Relaxed structures from a DFT study of a vacancy of Se in free-standing monolayer PdSe2 (pentagonal)

They can include metastable forms and reference structures, such as a clean host or a free molecule. Learned potentials proposed many of the starting structures, and made any amorphous part.

A slab (Pd24Se47, charge -2), relaxed in r2SCAN+rVV10:
71
Lattice="16.9274 11.692 0 -16.9274 11.692 0 0 0 18" pbc="T T F"
Se -1.355 18.792 7.948
Se -14.079 10.151 7.984
Se -1.128 1.339 8.137
Se -12.468 13.171 8.202
Se 4.348 18.963 8.245
Se -2.815 4.335 8.257
Se -6.87 7.247 8.33
Se -8.461 10.171 8.321
Se 10.079 13.06 8.33
Se -2.857 15.946 8.313
Se 8.445 16.017 8.298
Se 10.067 7.22 8.381
Se 8.485 10.166 8.414
Se 14.494 10.235 8.355
Se -6.847 13.097 8.386
Se 4.372 13.105 8.439
Se -8.466 16.026 8.411
Se 2.761 16.082 8.409
Se 2.776 4.294 8.491
Se -1.186 7.243 8.453
Se 4.398 7.241 8.529
Se -2.815 10.15 8.455
Se -1.227 13.057 8.459
Se 2.788 10.17 8.552
Pd -14.736 12.342 8.685
Pd -11.909 9.501 8.93
Pd -0.622 3.574 9.024
Pd -9.102 6.56 9.046
Pd 10.75 9.467 9.037
Pd 13.588 12.389 8.983
Pd 10.673 15.3 9.036
Pd -3.475 18.19 8.957
Pd 2.071 18.367 8.962
Pd -0.08 22.694 8.952
Pd 5.028 3.633 9.149
Pd -3.43 6.537 9.099
Pd -6.266 9.464 9.126
Pd -9.08 12.394 9.077
Pd 7.863 12.404 9.127
Pd -0.634 15.326 9.111
Pd 4.992 15.356 9.119
Pd 7.851 6.555 9.186
Pd 5.026 9.482 9.24
Pd -3.451 12.369 9.198
Pd -6.258 15.321 9.169
Pd 2.187 6.515 9.281
Pd -0.617 9.462 9.264
Pd 2.183 12.425 9.259
Se 1.449 20.766 9.542
Se -0.156 17.668 9.629
Se -4.014 2.918 9.74
Se -11.34 11.717 9.716
Se -3.899 20.47 9.657
Se 1.483 2.682 9.772
Se -5.646 5.82 9.81
Se -9.725 8.787 9.796
Se 11.398 11.669 9.777
Se 7.229 14.652 9.827
Se 5.587 17.606 9.786
Se -0.032 5.759 9.935
Se -4.067 8.742 9.917
Se 7.264 8.786 9.939
Se -5.676 11.684 9.917
Se 5.654 11.73 9.926
Se -9.692 14.599 9.883
Se -4.046 14.615 9.916
Se 1.56 14.696 9.94
Se -5.635 17.56 9.915
Se 5.651 5.841 9.995
Se -0.028 11.709 10.021
Se 1.577 8.748 10.052

A slab (Pd24Se47, charge -2, net moment 2 μB), relaxed in r2SCAN+rVV10:
71
Lattice="16.9274 11.692 0 -16.9274 11.692 0 0 0 18" pbc="T T F"
Se 10.042 7.252 8.121
Se -8.479 10.143 8.147
Se 14.14 10.297 8.094
Se -6.871 13.084 8.109
Se -8.492 16.021 8.144
Se -2.784 16.018 8.149
Se -6.855 7.207 8.247
Se -1.19 7.212 8.247
Se -2.819 10.149 8.179
Se -14.214 10.167 8.16
Se 8.44 10.197 8.228
Se -12.578 13.131 8.186
Se -1.198 13.087 8.218
Se 4.341 18.948 8.248
Se -1.21 18.959 8.221
Se -2.781 4.222 8.332
Se 4.401 7.246 8.3
Se 2.798 10.17 8.324
Se 4.399 13.1 8.33
Se 10.073 13.088 8.294
Se 2.789 16.028 8.338
Se 8.477 16.001 8.292
Se 2.762 4.308 8.389
Pd -14.85 12.446 8.832
Se -0.891 1.127 8.86
Pd 7.846 6.551 8.936
Pd -11.948 9.501 8.909
Pd -6.262 9.459 8.93
Pd 10.671 9.472 8.901
Pd -9.089 12.384 8.871
Pd -3.435 12.386 8.906
Pd -6.267 15.318 8.863
Pd -3.438 18.239 8.869
Pd -0.636 21.229 8.877
Pd 5.018 3.628 8.997
Pd -9.084 6.549 8.991
Pd -3.405 6.507 8.986
Pd -0.629 9.462 9.002
Pd 7.848 12.407 9.045
Pd -0.608 15.316 9.015
Pd 2.199 6.552 9.095
Pd 5.021 9.473 9.051
Pd 2.188 12.4 9.08
Pd 5.017 15.331 9.058
Pd 10.693 15.294 9.072
Pd 2.15 18.272 9.081
Pd -0.59 3.578 9.163
Pd 13.59 12.362 9.178
Se -11.319 11.722 9.629
Se -5.658 11.702 9.636
Se -4.058 14.625 9.63
Se -5.661 17.55 9.619
Se -4.009 20.492 9.552
Se -9.723 8.796 9.671
Se -4.046 8.764 9.69
Se 7.257 8.77 9.736
Se 11.314 11.657 9.744
Se -9.677 14.605 9.661
Se 5.619 17.582 9.749
Se -5.611 5.837 9.774
Se -0.016 5.842 9.825
Se 5.659 5.848 9.767
Se 1.563 8.777 9.827
Se -0.046 11.694 9.776
Se 5.639 11.698 9.816
Se 1.579 14.627 9.843
Se 7.241 14.636 9.807
Se -0.069 17.559 9.797
Se 1.544 20.562 9.759
Se -4.01 2.912 9.89
Se 1.569 2.858 9.906

A slab (Pd24Se47, charge -2), relaxed in HSE06:
71
Lattice="17.0428 11.6918 0 -17.0428 11.6918 0 0 0 17" pbc="T T F"
Se -1.385 18.768 7.482
Se -14.159 10.141 7.572
Se -1.16 1.324 7.707
Se -2.844 4.326 7.81
Se -12.561 13.163 7.771
Se 4.373 18.964 7.818
Se -6.932 7.243 7.895
Se -8.512 10.167 7.889
Se 14.557 10.246 7.916
Se -6.908 13.099 7.944
Se 10.138 13.054 7.93
Se -2.859 15.96 7.867
Se 8.509 16.011 7.882
Se 2.803 4.28 8.029
Se -1.212 7.238 7.97
Se 10.126 7.222 7.969
Se -2.829 10.15 7.981
Se 8.553 10.167 8.005
Se -1.249 13.059 7.985
Se 4.406 13.103 7.993
Se -8.514 16.03 7.985
Se 2.799 16.08 7.954
Se 4.429 7.236 8.073
Se 2.827 10.166 8.076
Pd -14.836 12.329 8.246
Pd -0.635 3.57 8.537
Pd -11.985 9.501 8.489
Pd 13.67 12.396 8.549
Pd -3.498 18.198 8.506
Pd 2.087 18.363 8.502
Pd -0.082 22.691 8.498
Pd -3.455 6.538 8.617
Pd -9.165 6.56 8.599
Pd 10.822 9.47 8.611
Pd -9.142 12.395 8.621
Pd -0.634 15.325 8.629
Pd 10.742 15.303 8.599
Pd 5.058 3.631 8.687
Pd 7.904 6.558 8.744
Pd -6.307 9.466 8.656
Pd -3.472 12.372 8.71
Pd 7.912 12.405 8.695
Pd -6.3 15.323 8.714
Pd 5.029 15.357 8.661
Pd 2.203 6.513 8.779
Pd -0.622 9.461 8.754
Pd 5.059 9.48 8.771
Pd 2.201 12.421 8.763
Se -0.147 17.661 9.134
Se 1.468 20.748 9.081
Se -11.401 11.725 9.245
Se -3.928 20.486 9.196
Se 1.476 2.699 9.268
Se -4.056 2.934 9.28
Se -5.671 5.831 9.327
Se -9.792 8.79 9.328
Se 11.472 11.675 9.337
Se 5.631 17.608 9.314
Se -0.021 5.77 9.406
Se -4.098 8.75 9.409
Se -5.697 11.69 9.418
Se 5.69 11.73 9.448
Se -9.772 14.604 9.401
Se -4.076 14.618 9.414
Se 1.567 14.689 9.428
Se 7.264 14.656 9.369
Se -5.664 17.559 9.45
Se 5.691 5.845 9.511
Se 1.576 8.751 9.518
Se 7.296 8.791 9.474
Se -0.017 11.707 9.491

A slab (Pd24Se47, charge +2), relaxed in HSE06:
71
Lattice="17.0428 11.6918 0 -17.0428 11.6918 0 0 0 17" pbc="T T F"
Se -1.228 7.221 7.685
Se -14.311 10.168 7.688
Se -2.838 10.176 7.694
Se -2.775 4.245 7.79
Se 2.819 4.317 7.824
Se -6.93 7.225 7.772
Se 4.414 7.248 7.849
Se 10.117 7.249 7.846
Se -8.555 10.168 7.758
Se 2.836 10.164 7.828
Se 8.523 10.151 7.811
Se 14.139 10.158 7.8
Se -6.968 13.086 7.788
Se -1.231 13.11 7.767
Se 4.434 13.092 7.827
Se 10.16 13.117 7.819
Se -8.555 16.004 7.808
Se -2.848 16.029 7.763
Se 8.555 15.989 7.842
Se 4.412 18.912 7.758
Se -1.215 18.999 7.829
Se -12.728 13.063 7.914
Se 2.824 16.028 7.857
Se -0.769 1.032 8.308
Pd -3.442 6.516 8.426
Pd -15.011 12.449 8.364
Pd -0.557 3.519 8.515
Pd -9.15 6.543 8.519
Pd 2.186 6.542 8.545
Pd -12.049 9.47 8.458
Pd -6.317 9.463 8.47
Pd -0.631 9.462 8.466
Pd -9.195 12.392 8.528
Pd -3.465 12.399 8.465
Pd 7.927 12.391 8.547
Pd -6.32 15.311 8.517
Pd -0.634 15.349 8.534
Pd -3.45 18.256 8.538
Pd -0.672 21.242 8.484
Pd 5.021 3.611 8.566
Pd 7.891 6.548 8.566
Pd 5.062 9.477 8.566
Pd 10.753 9.472 8.564
Pd 2.207 12.398 8.557
Pd 5.057 15.324 8.56
Pd 10.795 15.316 8.583
Pd 2.198 18.273 8.566
Pd 13.776 12.327 8.728
Se -4.071 8.76 9.13
Se -0.063 5.816 9.202
Se -5.655 5.88 9.246
Se -9.819 8.784 9.207
Se -5.685 11.692 9.207
Se -0.031 11.697 9.246
Se 11.474 11.717 9.169
Se -4.085 14.624 9.219
Se 1.546 20.545 9.226
Se -3.971 2.935 9.302
Se 1.632 2.915 9.312
Se 5.664 5.838 9.271
Se 1.571 8.774 9.273
Se 7.289 8.789 9.309
Se -11.421 11.657 9.275
Se 5.693 11.71 9.279
Se -9.785 14.622 9.294
Se 1.575 14.63 9.302
Se 7.286 14.621 9.302
Se -5.664 17.529 9.263
Se -0.015 17.59 9.315
Se 5.665 17.566 9.253
Se -4.083 20.463 9.311

A slab (Pd24Se47, charge +2), relaxed in HSE06:
71
Lattice="17.0428 11.6918 0 -17.0428 11.6918 0 0 0 17" pbc="T T F"
Se 2.829 4.327 7.692
Se -1.238 7.2 7.697
Se 4.408 7.258 7.735
Se 10.126 7.257 7.716
Se -14.326 10.163 7.703
Se -8.538 10.168 7.706
Se -2.828 10.159 7.713
Se 8.531 10.167 7.691
Se 14.164 10.187 7.68
Se -6.945 13.078 7.728
Se 10.167 13.135 7.712
Se -8.542 15.997 7.688
Se -2.824 16.014 7.732
Se -2.799 4.245 7.781
Se -6.917 7.225 7.751
Se 2.829 10.165 7.783
Se -12.726 13.072 7.836
Se -1.223 13.092 7.765
Se 4.429 13.097 7.788
Se 8.565 16.007 7.786
Se 4.402 18.909 7.756
Se -1.189 18.974 7.8
Se 2.816 16.03 7.872
Pd -15.031 12.462 8.275
Pd 5.038 3.625 8.438
Pd -3.451 6.515 8.445
Pd 7.899 6.549 8.424
Pd -12.049 9.472 8.421
Pd -6.311 9.465 8.45
Pd 10.768 9.487 8.417
Pd -6.316 15.313 8.435
Pd -0.58 3.547 8.524
Pd 2.196 6.533 8.467
Pd -9.146 6.554 8.482
Pd -0.619 9.441 8.479
Pd 5.066 9.478 8.477
Pd -9.18 12.398 8.459
Pd -3.46 12.391 8.455
Pd 2.211 12.391 8.539
Pd 7.942 12.397 8.458
Pd -0.622 15.328 8.542
Pd 5.063 15.325 8.525
Pd 10.794 15.32 8.537
Pd -3.439 18.249 8.451
Pd -0.694 21.271 8.486
Pd 13.754 12.344 8.627
Pd 2.189 18.273 8.577
Se -0.479 0.377 8.704
Se 11.472 11.726 9.072
Se -5.669 17.545 9.143
Se 1.652 2.939 9.206
Se -0.037 5.789 9.18
Se 5.675 5.85 9.151
Se -5.668 5.874 9.246
Se -9.808 8.799 9.163
Se -4.079 8.76 9.156
Se 1.597 8.76 9.243
Se 7.303 8.786 9.179
Se -11.413 11.672 9.187
Se -5.688 11.697 9.184
Se -0.021 11.68 9.243
Se 5.717 11.702 9.202
Se -9.776 14.64 9.19
Se -4.091 14.627 9.178
Se 7.302 14.619 9.233
Se 5.677 17.562 9.227
Se -4.072 20.477 9.163
Se 1.522 20.543 9.214
Se -3.99 2.929 9.314
Se 1.586 14.614 9.31
Se -0.025 17.57 9.32

A slab (Pd24Se47, charge +1, net moment 1 μB), relaxed in HSE06:
71
Lattice="17.0428 11.6918 0 -17.0428 11.6918 0 0 0 17" pbc="T T F"
Se 14.152 10.13 7.64
Se -2.852 16.002 7.642
Se -6.913 7.21 7.715
Se -1.232 7.207 7.696
Se 4.424 7.249 7.718
Se 10.109 7.239 7.665
Se -2.84 10.147 7.654
Se -14.306 10.206 7.671
Se -8.544 10.16 7.696
Se 2.839 10.173 7.711
Se 8.526 10.165 7.672
Se -6.961 13.065 7.694
Se -1.241 13.092 7.673
Se 4.436 13.098 7.703
Se 10.151 13.101 7.684
Se -8.55 15.994 7.687
Se 2.826 16.039 7.745
Se 8.565 16.004 7.737
Se 4.413 18.931 7.687
Se -1.217 18.956 7.701
Se -2.756 4.215 7.809
Se 2.823 4.326 7.785
Se -12.715 13.069 7.844
Se -0.89 1.139 8.449
Pd -9.146 6.545 8.438
Pd -3.442 6.498 8.437
Pd 7.896 6.545 8.418
Pd -12.046 9.48 8.417
Pd -6.313 9.453 8.421
Pd -0.626 9.461 8.42
Pd 5.065 9.481 8.437
Pd 10.747 9.465 8.401
Pd -9.185 12.388 8.447
Pd -3.468 12.385 8.391
Pd 2.213 12.405 8.442
Pd 7.923 12.397 8.422
Pd -14.965 12.466 8.442
Pd -6.318 15.303 8.395
Pd -0.636 15.332 8.419
Pd 5.058 15.33 8.443
Pd -3.455 18.24 8.396
Pd -0.677 21.177 8.373
Pd 5.033 3.621 8.493
Pd 2.214 6.562 8.488
Pd 10.785 15.3 8.49
Pd 2.202 18.273 8.483
Pd -0.545 3.561 8.639
Pd 13.713 12.325 8.556
Se -9.817 8.779 9.141
Se -4.08 8.75 9.117
Se -5.685 11.688 9.146
Se 11.415 11.699 9.108
Se -4.092 14.619 9.119
Se -5.675 17.536 9.109
Se -5.663 5.85 9.21
Se -0.011 5.865 9.221
Se 5.682 5.861 9.172
Se 1.595 8.803 9.195
Se 7.292 8.786 9.156
Se -11.399 11.672 9.227
Se -0.016 11.702 9.152
Se 5.697 11.714 9.16
Se -9.772 14.625 9.189
Se 1.576 14.634 9.19
Se 7.284 14.623 9.174
Se -0.016 17.566 9.2
Se 5.67 17.564 9.167
Se -4.094 20.455 9.151
Se 1.527 20.536 9.172
Se -4.026 2.882 9.279
Se 1.691 2.976 9.36

A slab (Pd24Se47), relaxed in HSE06:
71
Lattice="17.0428 11.6918 0 -17.0428 11.6918 0 0 0 17" pbc="T T F"
Se -1.216 7.206 7.719
Se -14.306 10.185 7.657
Se -8.545 10.16 7.729
Se -2.836 10.158 7.692
Se 14.173 10.17 7.721
Se -2.837 16.029 7.731
Se 4.396 18.932 7.732
Se -2.773 4.202 7.782
Se -6.915 7.205 7.758
Se 4.419 7.246 7.841
Se 10.103 7.251 7.784
Se 2.836 10.168 7.84
Se 8.532 10.171 7.813
Se -6.965 13.08 7.753
Se -1.231 13.113 7.761
Se 4.432 13.093 7.827
Se 10.159 13.08 7.8
Se -8.552 16.004 7.785
Se 2.824 16.041 7.838
Se 8.564 15.997 7.807
Se -1.221 19.02 7.81
Se 2.812 4.315 7.869
Se -12.744 13.083 7.856
Se -0.779 1.018 8.105
Pd -3.431 6.493 8.431
Pd -12.048 9.485 8.428
Pd -3.464 12.393 8.442
Pd -15.025 12.454 8.37
Pd -0.664 21.266 8.445
Pd -9.146 6.546 8.487
Pd 7.891 6.545 8.535
Pd -6.312 9.452 8.451
Pd -0.634 9.459 8.475
Pd 10.759 9.475 8.523
Pd -9.192 12.386 8.482
Pd -6.317 15.311 8.477
Pd 5.056 15.332 8.535
Pd -0.632 15.354 8.516
Pd -3.452 18.261 8.488
Pd 2.19 18.289 8.548
Pd -0.56 3.531 8.578
Pd 5.021 3.615 8.566
Pd 2.198 6.544 8.574
Pd 5.059 9.477 8.568
Pd 13.745 12.323 8.633
Pd 2.207 12.405 8.557
Pd 7.926 12.399 8.55
Pd 10.791 15.291 8.551
Se -4.078 8.743 9.134
Se -5.637 5.841 9.232
Se -0.036 5.815 9.237
Se -9.822 8.784 9.171
Se -11.423 11.678 9.231
Se -5.681 11.684 9.179
Se -0.028 11.698 9.236
Se 11.457 11.703 9.223
Se -4.088 14.623 9.182
Se -5.668 17.539 9.205
Se 5.667 17.578 9.218
Se -4.068 20.477 9.234
Se 1.551 20.572 9.217
Se -4 2.903 9.316
Se 1.601 2.9 9.343
Se 5.677 5.846 9.281
Se 1.562 8.779 9.285
Se 7.287 8.781 9.28
Se 5.697 11.714 9.285
Se -9.787 14.605 9.253
Se 1.574 14.644 9.289
Se 7.286 14.637 9.266
Se -0.019 17.601 9.288

A slab (Pd24Se47, charge -1, net moment 1 μB), relaxed in HSE06:
71
Lattice="17.0428 11.6918 0 -17.0428 11.6918 0 0 0 17" pbc="T T F"
Se 14.295 10.236 7.632
Se -1.223 7.238 7.71
Se 10.108 7.225 7.722
Se -2.854 10.159 7.698
Se 8.548 10.174 7.739
Se -1.254 13.073 7.728
Se 10.178 13.083 7.749
Se -2.833 15.975 7.716
Se -1.238 18.852 7.655
Se 4.384 18.949 7.739
Se -2.79 4.255 7.753
Se -6.921 7.218 7.759
Se 4.426 7.239 7.805
Se -14.327 10.175 7.769
Se -8.559 10.16 7.764
Se 2.848 10.163 7.768
Se -6.982 13.073 7.778
Se 4.442 13.089 7.759
Se -8.559 15.993 7.79
Se 2.832 16.017 7.775
Se 8.565 16.003 7.766
Se 2.798 4.322 7.908
Se -12.781 13.084 7.928
Se -0.791 1.231 8.142
Pd -3.441 6.521 8.428
Pd 10.789 9.465 8.399
Pd -15.077 12.468 8.435
Pd -3.46 18.209 8.39
Pd -0.611 21.103 8.399
Pd -9.149 6.542 8.476
Pd 7.894 6.546 8.499
Pd -12.053 9.492 8.478
Pd -6.324 9.458 8.475
Pd -0.637 9.478 8.451
Pd 5.072 9.475 8.502
Pd -9.209 12.385 8.516
Pd -3.483 12.38 8.453
Pd 2.22 12.395 8.493
Pd 7.943 12.398 8.488
Pd -6.329 15.305 8.489
Pd -0.621 15.293 8.487
Pd 5.064 15.321 8.479
Pd 10.791 15.295 8.512
Pd 2.191 18.247 8.528
Pd -0.583 3.648 8.577
Pd 5.006 3.619 8.598
Pd 2.203 6.573 8.569
Pd 13.785 12.364 8.589
Se -4.013 20.481 9.049
Se 11.501 11.675 9.127
Se -5.64 5.84 9.215
Se -9.823 8.767 9.199
Se -4.088 8.757 9.156
Se 1.572 8.808 9.238
Se 7.303 8.792 9.213
Se -5.697 11.685 9.209
Se -0.014 11.701 9.204
Se 5.712 11.71 9.212
Se -4.099 14.611 9.193
Se 1.597 14.619 9.237
Se 7.295 14.629 9.215
Se -5.676 17.544 9.184
Se -0.043 17.535 9.214
Se 5.662 17.563 9.189
Se -4.006 2.927 9.276
Se -0.036 5.914 9.27
Se 5.681 5.861 9.267
Se -11.436 11.682 9.286
Se -9.799 14.609 9.271
Se 1.569 20.49 9.299
Se 1.538 2.929 9.368

A slab (Pd24Se47, charge -2), relaxed in HSE06:
71
Lattice="17.0428 11.6918 0 -17.0428 11.6918 0 0 0 17" pbc="T T F"
Se 10.123 7.236 7.629
Se -14.265 10.107 7.616
Se -6.937 13.088 7.64
Se -1.245 13.099 7.641
Se -2.82 16.039 7.635
Se -6.901 7.222 7.732
Se -1.226 7.213 7.741
Se 4.424 7.221 7.682
Se -8.524 10.151 7.661
Se -2.853 10.155 7.665
Se 2.828 10.155 7.67
Se 8.537 10.18 7.679
Se -12.707 13.104 7.73
Se 4.435 13.081 7.671
Se -8.535 16.006 7.656
Se 2.842 16 7.652
Se 8.548 15.998 7.714
Se 4.412 18.931 7.656
Se -1.257 18.988 7.712
Se -2.848 4.257 7.849
Se 2.774 4.276 7.831
Se 14.34 10.331 7.776
Se 10.15 13.077 7.782
Pd -14.938 12.329 8.321
Pd -9.139 6.541 8.414
Pd 7.9 6.547 8.383
Pd -11.998 9.485 8.355
Pd -6.305 9.475 8.422
Pd -0.636 9.473 8.408
Pd 5.052 9.46 8.395
Pd 10.758 9.467 8.391
Pd -9.165 12.39 8.371
Pd -3.465 12.401 8.369
Pd 2.212 12.394 8.395
Pd 7.904 12.395 8.441
Pd -6.307 15.323 8.371
Pd -0.621 15.329 8.394
Pd 5.06 15.309 8.398
Pd 2.201 18.228 8.42
Pd -3.463 18.255 8.393
Pd -0.507 21.193 8.411
Se -1.019 1.222 8.454
Pd 5.031 3.616 8.453
Pd -3.447 6.534 8.486
Pd 2.215 6.546 8.485
Pd 10.748 15.302 8.537
Pd -0.642 3.64 8.633
Pd 13.614 12.401 8.739
Se 5.687 5.86 9.15
Se -9.781 8.776 9.122
Se 7.278 8.775 9.117
Se -11.39 11.7 9.107
Se -5.684 11.717 9.112
Se -0.014 11.713 9.118
Se 5.674 11.689 9.136
Se -9.775 14.612 9.124
Se -4.08 14.64 9.088
Se 1.6 14.626 9.126
Se 5.674 17.549 9.114
Se -5.695 17.553 9.117
Se -0.021 17.562 9.146
Se -4.037 20.505 9.093
Se -5.663 5.852 9.227
Se -4.085 8.796 9.165
Se 1.58 8.788 9.155
Se 11.351 11.65 9.241
Se 7.273 14.627 9.165
Se 1.663 20.485 9.201
Se 1.51 2.802 9.253
Se 0.016 5.894 9.271
Se -4.09 2.961 9.384

A slab (Pd24Se47, charge +2), relaxed in r2SCAN+rVV10:
71
Lattice="16.9274 11.692 0 -16.9274 11.692 0 0 0 18" pbc="T T F"
Se -14.216 10.183 8.133
Se 2.806 4.325 8.209
Se -6.857 7.211 8.228
Se -1.197 7.172 8.179
Se 10.058 7.258 8.204
Se -8.485 10.156 8.17
Se -2.803 10.152 8.16
Se 8.452 10.174 8.208
Se 14.028 10.193 8.165
Se -6.882 13.078 8.177
Se -1.186 13.102 8.239
Se 10.093 13.122 8.226
Se -8.492 16.003 8.17
Se -2.8 16.03 8.185
Se 4.375 18.923 8.236
Se -2.768 4.185 8.289
Se 4.391 7.259 8.264
Se 2.795 10.165 8.319
Se -12.596 13.077 8.281
Se 4.4 13.101 8.314
Se 8.492 16 8.281
Se -1.181 19.022 8.279
Se 2.781 16.045 8.38
Pd -14.893 12.473 8.754
Pd -3.409 6.482 8.932
Pd -11.957 9.48 8.914
Pd -6.258 9.451 8.926
Pd -9.104 12.387 8.94
Pd -3.424 12.385 8.921
Pd -6.264 15.309 8.912
Pd -3.419 18.256 8.945
Pd -0.698 21.325 8.946
Pd 5.014 3.619 8.956
Pd -9.082 6.549 8.986
Pd 2.184 6.522 9.008
Pd 7.846 6.546 8.951
Pd -0.614 9.425 8.979
Pd 5.028 9.476 9.029
Pd 10.683 9.481 8.95
Pd 7.877 12.399 9.002
Pd -0.616 15.346 9.04
Se -0.521 0.515 9.148
Pd -0.553 3.473 9.067
Pd 2.187 12.393 9.079
Pd 5.022 15.333 9.055
Pd 10.718 15.306 9.054
Pd 2.165 18.301 9.079
Pd 13.646 12.326 9.177
Se -4.026 8.738 9.636
Se 11.366 11.711 9.644
Se -0.042 5.744 9.716
Se 5.637 5.838 9.712
Se -9.725 8.793 9.684
Se 7.263 8.777 9.739
Se -11.325 11.675 9.705
Se -5.645 11.686 9.665
Se -9.686 14.62 9.708
Se -4.041 14.621 9.661
Se -5.637 17.531 9.663
Se -4.043 20.467 9.703
Se 1.517 20.599 9.702
Se 1.677 2.911 9.761
Se -5.623 5.858 9.761
Se 1.579 8.742 9.805
Se -0.046 11.671 9.773
Se 5.66 11.7 9.774
Se 7.256 14.624 9.787
Se -0.046 17.6 9.834
Se 5.626 17.572 9.755
Se -3.961 2.909 9.867
Se 1.572 14.622 9.858

A slab (Pd24Se47, charge +2), relaxed in rev-vdW-DF2:
71
Lattice="17.0348 11.7633 0 -17.0348 11.7633 0 0 0 18" pbc="T T F"
Se -14.312 10.243 8.136
Se -8.543 10.224 8.149
Se -2.823 10.222 8.144
Se 14.134 10.264 8.147
Se -8.55 16.106 8.146
Se 2.816 4.359 8.192
Se -1.215 7.233 8.156
Se -6.911 7.263 8.204
Se 4.408 7.31 8.244
Se 10.113 7.31 8.183
Se 8.507 10.241 8.187
Se -6.936 13.164 8.153
Se -1.202 13.185 8.221
Se 10.149 13.212 8.199
Se -2.818 16.127 8.17
Se 4.393 19.041 8.23
Se -2.792 4.234 8.256
Se 2.814 10.234 8.295
Se -12.693 13.16 8.267
Se 4.423 13.186 8.295
Se 8.544 16.104 8.262
Se -1.188 19.122 8.262
Se 2.8 16.145 8.367
Pd -15.006 12.543 8.752
Pd 5.036 3.643 8.947
Pd -3.438 6.534 8.918
Pd 7.891 6.589 8.937
Pd -12.039 9.539 8.917
Pd -6.306 9.514 8.915
Pd 10.753 9.544 8.931
Pd -9.17 12.466 8.929
Pd -3.453 12.463 8.914
Pd -6.311 15.405 8.9
Pd -3.442 18.364 8.933
Pd -9.145 6.592 8.98
Pd 2.19 6.569 9.001
Pd -0.623 9.489 8.973
Pd 5.057 9.536 9.02
Pd 7.926 12.477 8.992
Pd -0.624 15.434 9.04
Pd 10.784 15.405 9.039
Pd -0.7 21.431 8.956
Pd -0.573 3.527 9.055
Pd 2.199 12.47 9.071
Pd 5.053 15.427 9.052
Pd 2.175 18.407 9.085
Se -0.509 0.45 9.195
Pd 13.738 12.412 9.162
Se -4.064 8.797 9.642
Se 11.443 11.785 9.634
Se -0.047 5.798 9.723
Se 5.671 5.873 9.711
Se -9.793 8.847 9.689
Se 7.304 8.83 9.741
Se -11.399 11.746 9.71
Se -5.687 11.759 9.666
Se -9.759 14.71 9.707
Se -4.079 14.707 9.668
Se -5.673 17.637 9.659
Se -4.071 20.59 9.696
Se 1.521 20.708 9.727
Se 1.664 2.929 9.76
Se -5.66 5.896 9.757
Se 1.584 8.801 9.807
Se -0.046 11.743 9.779
Se 5.699 11.77 9.777
Se 7.299 14.712 9.792
Se 5.663 17.676 9.768
Se -3.989 2.934 9.858
Se 1.577 14.705 9.864
Se -0.048 17.691 9.851

A slab (Pd24Se47, charge +1, net moment 1 μB), relaxed in r2SCAN+rVV10:
71
Lattice="16.9274 11.692 0 -16.9274 11.692 0 0 0 18" pbc="T T F"
Se -2.816 10.16 8.134
Se -6.868 7.212 8.224
Se -1.196 7.201 8.17
Se 10.045 7.25 8.227
Se -14.23 10.193 8.152
Se -8.5 10.163 8.205
Se 8.45 10.172 8.244
Se 14.045 10.167 8.186
Se -6.909 13.078 8.203
Se -1.205 13.112 8.209
Se 10.082 13.107 8.239
Se -8.507 16.006 8.228
Se -2.823 16.028 8.169
Se 4.373 18.936 8.23
Se -2.749 4.192 8.273
Se 2.793 4.328 8.303
Se 4.395 7.259 8.296
Se 2.805 10.176 8.301
Se -12.627 13.076 8.349
Se 4.405 13.105 8.298
Se 2.788 16.05 8.335
Se 8.488 16.002 8.286
Se -1.196 19.007 8.259
Se -0.755 0.999 8.878
Pd -3.405 6.487 8.914
Pd -11.971 9.486 8.947
Pd -6.268 9.452 8.934
Pd -0.625 9.453 8.95
Pd -3.436 12.39 8.907
Pd -14.904 12.469 8.863
Pd -6.275 15.307 8.94
Pd -0.676 21.251 8.923
Pd 4.995 3.617 9.039
Pd -9.089 6.548 8.992
Pd 2.183 6.549 9.049
Pd 7.84 6.548 9.002
Pd 5.026 9.482 9.047
Pd 10.676 9.472 8.981
Pd -9.126 12.388 8.981
Pd 2.187 12.407 9.049
Pd 7.866 12.401 9.017
Pd 5.017 15.337 9.045
Pd 10.716 15.301 9.043
Pd -0.629 15.351 8.999
Pd -3.426 18.255 8.955
Pd -0.542 3.511 9.1
Pd 2.17 18.296 9.066
Pd 13.652 12.312 9.17
Se -4.031 8.74 9.617
Se -0.05 5.81 9.74
Se -5.613 5.852 9.742
Se -9.745 8.784 9.7
Se -5.647 11.684 9.677
Se -0.047 11.692 9.739
Se 11.354 11.704 9.675
Se -4.048 14.618 9.666
Se -5.638 17.529 9.692
Se -4.048 20.462 9.732
Se 1.527 20.584 9.74
Se -3.962 2.896 9.827
Se 5.632 5.847 9.767
Se 1.566 8.779 9.796
Se 7.252 8.783 9.776
Se -11.339 11.672 9.773
Se 5.648 11.713 9.79
Se -9.701 14.614 9.761
Se 1.563 14.636 9.818
Se 7.244 14.628 9.787
Se -0.041 17.593 9.806
Se 5.618 17.577 9.757
Se 1.658 2.929 9.866
